Relaxed surfaces of ScK5Ag8F32 (P422)

Miller indices refer to the conventional cell with roughly a = 8.0 Å, c = 11.2 Å. A slab's termination, or an adsorbate's site, needn't be the most stable one. Unless it was free, the lattice is the bulk crystal's, which may come from another functional.

A (110) slab (16 Ag, 64 F, 10 K and 2 Sc atoms), relaxed in r2SCAN with the first 34 atoms held:
92
Lattice="11.0873 0 0 0 11.4008 0 0 0 26.9608" pbc="T T F"
F 1.421 4.53 11.363
F 4.032 4.864 11.385
F 7.055 6.537 11.385
F 9.666 6.871 11.363
Ag 2.587 0.073 12.206
Ag 8.5 11.328 12.206
K 5.544 2.85 12.294
K 5.544 8.551 12.294
Ag 2.587 5.627 12.382
Ag 8.5 5.773 12.382
F 4.032 0.837 13.203
F 1.421 1.171 13.225
F 9.666 10.23 13.225
F 7.055 10.564 13.203
F 7.268 4.653 13.357
F 3.82 6.748 13.357
F 9.935 5 13.48
F 1.153 6.401 13.48
F 9.666 1.919 13.973
F 1.421 9.482 13.973
F 3.82 3.913 14.096
F 7.268 7.488 14.096
F 7.055 1.941 14.308
F 4.032 9.459 14.308
F 1.153 4.037 14.443
F 9.935 7.364 14.443
K 0 0 15.144
K 5.544 0 15.144
Ag 8.5 2.938 15.071
Sc 0 5.7 15.144
K 5.544 5.7 15.144
Ag 2.587 8.463 15.071
Ag 2.587 2.938 15.217
Ag 8.5 8.463 15.217
F 9.875 7.793 8.208
F 1.421 0.611 8.281
F 7.405 1.176 8.256
F 3.575 9.833 8.358
F 1.133 3.734 8.464
F 3.8 3.736 8.534
F 7.348 7.218 8.636
F 10.003 1.535 8.694
F 0.914 9.532 8.964
Ag 8.478 8.646 9.157
K 5.372 0.033 9.309
Ag 8.374 2.443 9.297
K 5.488 5.587 9.291
Ag 2.437 2.784 9.462
K 10.977 5.713 9.466
Ag 2.583 8.672 9.488
F 9.57 10.227 9.547
Sc 0.17 0.103 9.578
F 6.741 3.334 9.782
F 4.205 7.768 9.984
F 7.061 9.493 10.15
F 9.309 3.806 10.266
F 1.082 1.794 10.486
F 3.78 1.812 10.468
F 1.635 7.395 10.558
F 9.954 0.754 11.221
F 7.245 1.001 11.212
F 3.809 10.344 11.236
F 1.134 10.641 11.215
F 9.969 4.011 15.819
F 1.149 7.382 15.836
F 4.042 1.936 15.936
F 7.061 9.473 15.996
F 7.262 3.905 16.201
F 3.837 7.528 16.209
F 9.703 9.461 16.272
F 2.257 10.629 16.428
F 1.492 1.882 16.503
F 9.186 1.204 16.692
F 1.208 4.993 16.732
F 9.933 6.382 16.744
F 3.861 4.537 16.901
F 7.257 6.813 17.025
F 6.621 0.634 17.462
Ag 2.659 0.633 17.66
Ag 2.659 5.753 17.846
Ag 8.525 5.622 17.901
Ag 8.397 11.37 17.945
K 5.629 2.994 18.267
K 5.577 8.59 18.3
F 10.147 10.884 18.479
F 3.807 10.849 18.594
F 3.143 2.065 18.805
F 9.735 4.475 18.757
F 1.505 6.903 18.764
F 4.132 6.38 18.876
F 7.122 4.977 19.014
F 7.579 10.102 19.119

A (110) slab (16 Ag, 64 F, 10 K and 2 Sc atoms), relaxed in r2SCAN:
92
Lattice="11.0873 0 0 0 11.4008 0 0 0 28.8235" pbc="T T F"
F 7.941 0.761 7.162
F 3.115 10.487 7.163
K 5.531 11.315 7.393
F 10.371 1.177 8.216
F 0.683 10.095 8.219
Ag 8.891 0.114 8.687
Ag 2.17 11.151 8.683
F 3.748 0.794 9.136
F 7.319 10.465 9.148
F 1.271 0.542 10.253
F 9.796 10.74 10.262
F 7.479 1.527 10.432
F 3.601 9.743 10.432
F 1.205 3.644 10.586
F 9.881 7.636 10.59
F 3.86 3.727 10.694
F 7.225 7.551 10.699
F 10.083 1.742 11.076
F 0.998 9.543 11.073
K 5.542 5.64 11.294
K 5.54 11.337 11.32
Ag 8.459 2.643 11.642
Ag 2.523 2.678 11.55
Ag 2.616 8.634 11.644
Ag 8.562 8.602 11.555
K 11.083 5.637 11.707
Sc 11.083 11.342 11.79
F 6.856 3.57 12.126
F 4.215 7.701 12.132
F 1.191 1.581 12.505
F 3.879 1.698 12.524
F 7.206 9.581 12.528
F 9.894 9.699 12.51
F 9.412 3.86 12.762
F 1.657 7.424 12.765
F 7.213 1.02 13.326
F 3.87 10.256 13.323
F 9.89 0.666 13.386
F 1.607 4.457 13.399
F 9.48 6.825 13.403
F 1.192 10.616 13.384
F 4.211 4.896 13.492
F 6.876 6.38 13.496
K 5.523 2.789 14.412
K 5.565 8.489 14.411
Ag 8.375 11.287 14.366
Ag 2.71 11.394 14.363
Ag 2.712 5.586 14.457
Ag 8.377 5.694 14.461
F 4.212 0.679 15.327
F 6.876 10.596 15.331
F 1.607 1.125 15.421
F 9.895 4.916 15.439
F 1.197 6.367 15.438
F 9.481 10.157 15.424
F 7.218 4.556 15.5
F 3.874 6.72 15.497
F 9.43 1.723 16.059
F 1.675 9.56 16.062
F 3.882 3.88 16.296
F 1.193 3.998 16.314
F 9.897 7.282 16.319
F 7.209 7.398 16.3
F 6.873 2 16.692
F 4.232 9.271 16.697
Sc 0.004 5.641 17.033
K 0.004 11.338 17.116
Ag 8.471 2.934 17.179
Ag 2.629 8.343 17.181
Ag 2.525 2.901 17.269
Ag 8.565 8.378 17.273
K 5.547 5.637 17.503
K 5.546 11.341 17.53
F 1.005 7.443 17.748
F 10.09 3.843 17.75
F 3.862 1.85 18.124
F 7.227 9.427 18.13
F 1.207 1.936 18.233
F 9.882 9.345 18.237
F 7.486 4.043 18.391
F 3.608 7.228 18.391
F 1.291 5.04 18.561
F 9.816 6.243 18.57
F 3.768 4.765 19.676
F 7.339 6.495 19.687
Ag 8.917 5.45 20.14
Ag 2.196 5.815 20.137
F 10.405 4.395 20.605
F 0.716 6.877 20.608
K 5.556 5.614 21.431
F 7.972 4.787 21.661
F 3.146 6.462 21.662

A (110) slab (16 Ag, 64 F, 10 K and 2 Sc atoms), relaxed in r2SCAN with the first 34 atoms held:
92
Lattice="11.0873 0 0 0 11.4008 0 0 0 26.468" pbc="T T F"
Ag 8.5 5.627 11.713
Ag 2.587 5.773 11.713
K 5.544 2.85 11.801
K 5.544 8.551 11.801
Ag 8.5 0.073 11.889
Ag 2.587 11.328 11.889
F 9.666 4.53 12.732
F 7.055 4.864 12.71
F 4.032 6.537 12.71
F 1.421 6.871 12.732
F 3.82 1.048 12.864
F 7.268 10.353 12.864
F 1.153 0.701 12.988
F 9.935 10.7 12.988
F 1.421 3.782 13.48
F 9.666 7.619 13.48
F 7.268 1.788 13.604
F 3.82 9.613 13.604
F 4.032 3.759 13.815
F 7.055 7.642 13.815
F 9.935 1.664 13.951
F 1.153 9.737 13.951
Ag 2.587 2.762 14.578
Ag 8.5 8.639 14.578
Sc 0 0 14.651
K 5.544 0 14.651
Ag 8.5 2.762 14.724
K 0 5.7 14.651
K 5.544 5.7 14.651
Ag 2.587 8.639 14.724
F 1.153 1.664 15.352
F 9.935 9.737 15.352
F 7.055 3.759 15.488
F 4.032 7.642 15.488
F 3.627 4.596 7.625
F 7.46 6.805 7.625
F 10.039 2.101 7.819
F 1.048 9.3 7.819
F 7.464 1.44 7.953
F 3.623 9.961 7.953
F 1.006 4.394 8.148
F 10.081 7.007 8.148
Ag 2.636 3.312 8.636
Ag 8.451 8.089 8.636
Ag 8.531 2.8 8.747
Ag 2.556 8.601 8.747
K 5.544 0 8.809
K 5.544 5.7 8.905
K 0 0 8.971
F 4.239 2.337 9.037
F 6.848 9.064 9.037
Sc 0 5.7 9.309
F 9.603 4.338 9.429
F 1.484 7.063 9.429
F 1.651 1.978 9.586
F 9.437 9.422 9.586
F 7.023 3.599 9.66
F 4.064 7.802 9.66
F 3.803 4.694 10.664
F 7.284 6.707 10.664
F 7.038 0.735 10.837
F 9.652 1.161 10.816
F 1.094 4.867 10.781
F 9.993 6.534 10.781
F 1.435 10.24 10.816
F 4.05 10.666 10.837
F 3.831 1.785 15.673
F 7.256 9.616 15.673
F 9.693 3.767 15.773
F 1.394 7.633 15.773
F 9.923 0.689 16.247
F 1.738 4.533 16.243
F 9.349 6.868 16.243
F 1.164 10.711 16.247
F 7.26 1.091 16.456
F 3.828 10.31 16.456
F 4.314 4.795 16.785
F 6.774 6.606 16.785
Ag 2.585 0.098 17.376
Ag 8.502 11.303 17.376
Ag 2.723 5.66 17.453
Ag 8.365 5.741 17.453
K 5.631 2.772 17.778
K 5.456 8.629 17.778
F 9.937 4.985 18.146
F 1.15 6.416 18.146
F 1.393 1.224 18.276
F 9.694 10.177 18.276
F 4.024 0.751 18.437
F 7.064 10.65 18.437
F 7.308 4.619 18.576
F 3.78 6.782 18.576

A (101) slab (16 Ag, 64 F, 10 K and 2 Sc atoms), relaxed in r2SCAN with the first 41 atoms held:
92
Lattice="8.0616 0 0 0 13.7083 0 0 0 29.3684" pbc="T T F"
F 4.56 9.031 12.105
F 4.812 2.181 12.254
F 7.538 2.316 12.429
F 2.005 11.749 12.446
F 1.846 5.136 12.629
Ag 6.057 9.941 12.836
Ag 1.901 9.881 12.919
K 4.031 6.597 13.037
K 0 13.451 13.037
K 4.031 13.451 13.037
Ag 1.901 3.313 13.154
Ag 6.057 3.252 13.237
F 1.846 8.058 13.445
F 2.005 1.445 13.627
F 7.538 10.878 13.644
F 4.812 11.013 13.819
F 4.56 4.163 13.968
F 7.381 4.278 14.267
F 6.216 7.435 14.3
F 6.057 0.829 14.474
F 2.067 10.317 14.776
F 1.672 3.695 15.068
F 0.681 6.142 15.622
F 3.502 6.462 15.639
F 3.25 13.458 15.597
F 0.523 13.666 15.672
F 5.995 9.398 16.04
F 6.39 2.894 16.17
Ag 6.16 7.498 16.197
Ag 2.005 1.016 16.313
Sc 0 4.226 16.297
Ag 2.005 7.437 16.28
K 0 11.081 16.297
K 4.031 11.081 16.297
Ag 6.16 0.955 16.397
F 6.39 5.559 16.424
F 5.995 12.763 16.554
F 0.523 8.495 16.921
F 3.502 1.991 16.954
F 0.681 2.311 16.971
F 3.25 8.703 16.996
F 5.756 5.529 7.753
F 6.433 12.13 7.762
F 2.665 3.889 8.796
F 0.953 10.347 8.837
F 0.238 4.873 8.949
F 3.734 10.945 9.151
F 6.634 7.7 9.256
F 6.051 0.488 9.434
Ag 1.961 5.532 9.445
Ag 6.071 5.768 9.591
Ag 2.124 11.826 9.622
Ag 6.196 12.278 9.613
K 4.039 2.042 9.778
K 7.97 2.337 9.772
F 1.156 7.304 9.827
F 5.811 3.862 9.918
F 6.546 10.331 9.878
F 3.677 6.137 10.032
Sc 8.033 8.94 9.96
F 0.539 12.834 10.106
F 3.198 13.303 10.248
F 1.679 9.503 11.02
F 2.044 2.852 11.284
F 6.333 5.987 11.468
F 5.998 12.42 11.533
F 7.371 8.816 11.85
F 1.624 4.774 17.47
F 1.89 10.926 18.046
F 6.065 7.635 18.105
F 6.177 1.044 18.28
F 7.332 4.091 18.281
F 2.342 13.587 18.487
F 7.034 10.63 18.667
F 2.305 6.99 18.895
F 4.627 4.275 19.023
F 4.528 11.374 19.064
Ag 2.075 5.115 19.381
Ag 6.219 5.267 19.395
K 0.385 8.69 19.571
K 4.116 8.692 19.621
Ag 2.209 12.021 19.618
Ag 6.241 12.122 19.597
K 3.856 1.682 19.775
F 1.842 3.291 19.841
F 7.825 6.204 19.847
F 7.972 12.723 20.093
F 5.228 6.452 20.501
F 2.161 10.365 20.639
F 5.421 13.49 20.613
F 2.592 13.106 21.119
F 2.491 5.53 21.166

A (111) slab (24 Ag, 96 F, 15 K and 3 Sc atoms), relaxed in r2SCAN with the first 70 atoms held:
138
Lattice="11.4008 0 0 5.7004 12.4668 0 0 0 31.8253" pbc="T T F"
F 1.941 1.362 11.943
Ag 11.474 6.297 12.117
Ag 14.163 12.128 12.091
F 12.237 4.556 12.343
Ag 5.627 6.216 12.273
F 15.182 10.589 12.534
F 6.748 4.674 12.576
F 12.102 10.125 12.85
F 3.913 4.336 13.234
F 6.871 10.247 13.199
F 9.459 4.051 13.325
F 9.459 0.597 13.431
K 5.7 2.324 13.378
K 11.401 2.324 13.378
F 3.913 0.311 13.521
F 12.572 6.867 13.556
F 6.401 6.99 13.906
F 9.482 6.525 14.221
F 12.449 12.44 14.179
F 0.837 0.092 14.413
Ag 11.328 10.898 14.482
Ag 5.773 10.817 14.639
Ag 8.463 4.987 14.665
F 1.941 3.286 14.813
Ag 2.938 4.92 14.795
F 4.037 6.549 14.763
F 10.23 9.395 14.856
F 5 9.04 14.96
F 7.488 3.378 15.098
F 13.32 9.053 15.521
F 10.564 2.78 15.796
F 4.653 3.04 15.756
F 7.364 8.599 15.816
K 2.85 1.02 15.913
K 8.551 1.02 15.913
Sc 5.7 7.254 15.913
K 11.401 7.254 15.913
F 7.364 5.908 16.009
F 10.564 11.727 16.03
F 16.054 11.468 16.069
F 13.32 5.454 16.304
F 7.488 11.13 16.727
F 5 5.468 16.865
F 10.23 5.112 16.969
Ag 14.339 9.588 17.031
F 13.342 11.222 17.012
F 4.037 7.958 17.063
Ag 5.773 3.69 17.186
Ag 8.463 9.521 17.16
Ag 11.328 3.61 17.343
F 6.537 1.949 17.412
F 1.048 2.068 17.646
F 9.482 7.982 17.604
F 6.401 7.518 17.919
F 9.613 1.729 18.304
F 12.572 7.64 18.269
F 3.759 1.444 18.395
K 5.7 12.184 18.447
K 11.401 12.184 18.447
F 9.459 10.457 18.5
F 6.871 4.261 18.626
F 15.314 10.172 18.591
F 12.102 4.383 18.976
F 6.748 9.833 19.249
F 3.782 3.919 19.291
F 12.237 9.952 19.483
Ag 5.627 8.292 19.552
Ag 2.762 2.38 19.734
Ag 11.474 8.211 19.709
F 7.642 0.679 19.883
F 7.008 0.426 8.243
F 3.799 6.336 8.235
F 11.157 7.094 8.188
F 6.287 12.125 8.305
F 8.842 5.55 8.42
K 6.224 5.553 8.437
K 11.391 4.556 8.492
F 1.382 2.312 8.634
F 15.144 8.953 8.915
Ag 9.415 7.371 9.014
F 6.439 2.854 9.289
Ag 14.108 7.429 9.375
Ag 11.548 1.078 9.47
F 10.087 9.21 9.52
Ag 5.85 1.024 9.597
F 7.587 7.596 9.708
F 13.151 5.832 9.927
F 10.819 11.666 9.903
F 12.822 8.546 10.403
F 16.006 12.401 10.384
F 10.94 2.604 10.52
F 7.634 11.61 10.487
K 5.66 9.881 10.623
F 4.966 5.387 10.667
F 10.318 5.639 10.709
F 13.107 11.144 10.748
K 2.86 3.622 10.875
K 8.538 3.643 10.909
F 4.623 1.659 10.956
Sc 11.379 9.899 10.95
F 7.5 1.284 11.617
F 4.589 7.746 11.825
F 10.702 8.083 11.827
F 9.689 10.527 12.002
Ag 8.614 12.174 12.002
Ag 8.611 2.327 19.842
F 9.674 3.982 19.786
F 4.563 6.762 19.932
F 10.718 6.408 19.952
F 1.792 0.764 20.158
F 10.281 0.473 20.865
Sc 11.336 4.634 20.905
F 1.635 3.319 21.045
F 10.247 8.829 21.032
F 4.916 9.116 21.092
F 10.776 12.207 21.078
F 7.693 6.387 21.202
F 7.588 2.922 21.313
K 8.48 10.776 21.269
K 5.594 4.718 21.369
K 14.242 10.817 21.417
F 12.82 5.853 21.514
F 4.42 2.3 21.564
F 12.983 8.538 21.766
F 10.719 2.946 21.942
Ag 11.485 1.14 22.234
Ag 5.727 1.093 22.289
F 10.088 5.406 22.304
Ag 8.983 7.054 22.447
Ag 14.058 7.112 22.436
F 6.408 11.839 22.512
F 7.912 8.604 22.642
F 12.75 12.363 22.944
F 3.755 5.683 23.012
F 15.096 8.36 23.372
F 6.234 2.443 23.506
F 1.235 1.779 23.565
F 10.22 7.69 23.71

A (211) slab (24 Ag, 96 F, 15 K and 3 Sc atoms), relaxed in r2SCAN with the first 65 atoms held:
138
Lattice="13.7083 0 0 -4.2265 15.3311 0 0 0 28.3614" pbc="T T F"
F 11.473 6.078 11.9
F 6.091 8.685 11.975
F 4.476 6.174 12.137
F -0.532 8.644 12.465
F 3.408 15.011 12.46
F 2.046 2.509 12.565
F 6.074 14.795 12.593
Ag 8.012 15.109 12.669
F -3.795 15.33 12.727
K 4.484 3.586 12.819
K 11.338 3.586 12.819
Ag 3.211 7.438 12.819
Ag 10.498 7.41 12.836
K 9.225 11.251 12.819
F 4.69 12.656 12.751
Ag 1.47 14.939 12.774
F 8.903 2.515 12.858
F -1.91 12.043 12.944
F -0.431 14.892 12.997
F 7.617 6.098 13.575
F 1.915 8.694 13.599
F 6.651 11.009 13.583
F 1.532 13.297 13.724
F 0.532 6.554 13.757
F 9.44 8.734 13.759
F 8.138 13.528 13.768
F 0.051 10.563 14.045
F 2.782 5.153 14.231
F -1.915 7.546 14.308
F 4.268 7.672 14.416
Ag 5.715 12.476 14.418
K 2.113 0.813 14.533
F 9.877 5.081 14.462
Sc 0 8.478 14.533
K 6.854 8.478 14.533
F 11.203 1.65 14.637
Ag 0.913 4.805 14.568
Ag -0.974 12.134 14.629
Ag 8.054 4.605 14.691
F 4.491 1.818 14.829
F 6.186 4.148 14.852
F -0.91 4.387 14.891
F 3.209 11.147 15.053
F -2.046 13.625 15.171
F 6.732 0.532 15.328
F 10.311 11.083 15.279
F 4.805 13.885 15.307
F 1.35 3.139 15.404
F 13.444 0.628 15.565
F 8.436 3.098 15.893
F -1.333 9.465 15.888
F 1.333 9.249 16.022
F 6.787 12.294 15.994
Ag 3.271 9.563 16.098
Ag 12.178 1.892 16.247
K 4.484 5.705 16.247
F -0.051 7.11 16.179
Ag 10.437 9.393 16.203
F 5.172 9.784 16.155
K 2.37 13.371 16.247
K 9.225 13.371 16.247
Ag 5.757 1.864 16.265
F -0.064 12.3 16.287
F 7.057 6.497 16.373
F 8.536 9.346 16.426
F 7.071 12.755 7.714
F 0.029 12.638 8.019
F 2.125 6.572 8.52
F 2.455 11.619 8.479
F 9.542 12.276 8.697
Ag 1.427 13.046 9.189
Ag 3.528 5.582 9.343
F 4.617 7.179 9.32
K 2.377 9.07 9.278
Ag 7.961 13.067 9.333
K 4.317 1.862 9.421
F 2.519 3.953 9.402
F 6.955 2.183 9.585
F -0.311 2.772 9.577
F 0.389 14.495 9.947
F 6.399 14.126 10.024
F 4.977 4.512 10.055
F -1.421 11.58 10.135
F 1.875 1.2 10.15
F 2.953 13.678 10.313
F 4.979 12.035 10.356
F 8.939 0.697 10.567
K 6.803 6.388 10.81
K -2.213 13.971 10.759
F 0.883 10.554 10.904
F 7.356 10.893 10.857
Ag 0.88 2.63 11.025
F 8.887 13.385 11.015
Ag 7.935 2.276 11.214
F 2.195 7.206 11.241
Ag 5.553 10.356 11.188
Sc 4.757 14.025 11.171
Ag -0.948 10.157 11.282
F 9.153 7.274 11.496
F 3.755 9.79 11.457
F 12.112 1.348 11.624
F 10.924 9.708 11.569
F 7.007 3.861 11.754
F 5.552 1.304 11.876
F 0.005 4.039 12.001
F 2.305 0.464 17.139
F 10.852 3.151 17.062
F 4.694 3.168 17.217
F 1.929 5.453 17.152
F 10.47 7.764 17.162
F 3.424 8.032 17.285
F 0.68 15.167 17.5
F 7.105 2.041 17.72
F 9.01 5.007 17.657
F -0.497 2.13 17.828
Sc 8.965 2.962 17.788
Ag 0.921 6.96 17.874
Ag -0.992 14.283 17.93
K 2.049 2.869 17.99
K 6.869 10.634 17.977
F 7.283 14.324 17.974
F 9.722 1.101 18.083
Ag 7.974 6.678 18.069
Ag 5.385 14.441 18.135
F -2.677 13.42 18.25
F 3.513 14.571 18.298
F 5.225 12.556 18.369
F 6.727 8.086 18.578
F -0.036 8.389 18.609
F 6.109 5.206 18.736
F -0.045 12.927 18.843
F 1.858 6.716 19.526
F 8.086 3.367 19.586
K 4.362 6.96 19.661
Ag 6.08 3.566 19.775
F 8.786 6.814 19.75
F 4.228 3.945 20.054
F 6.001 2.026 20.829
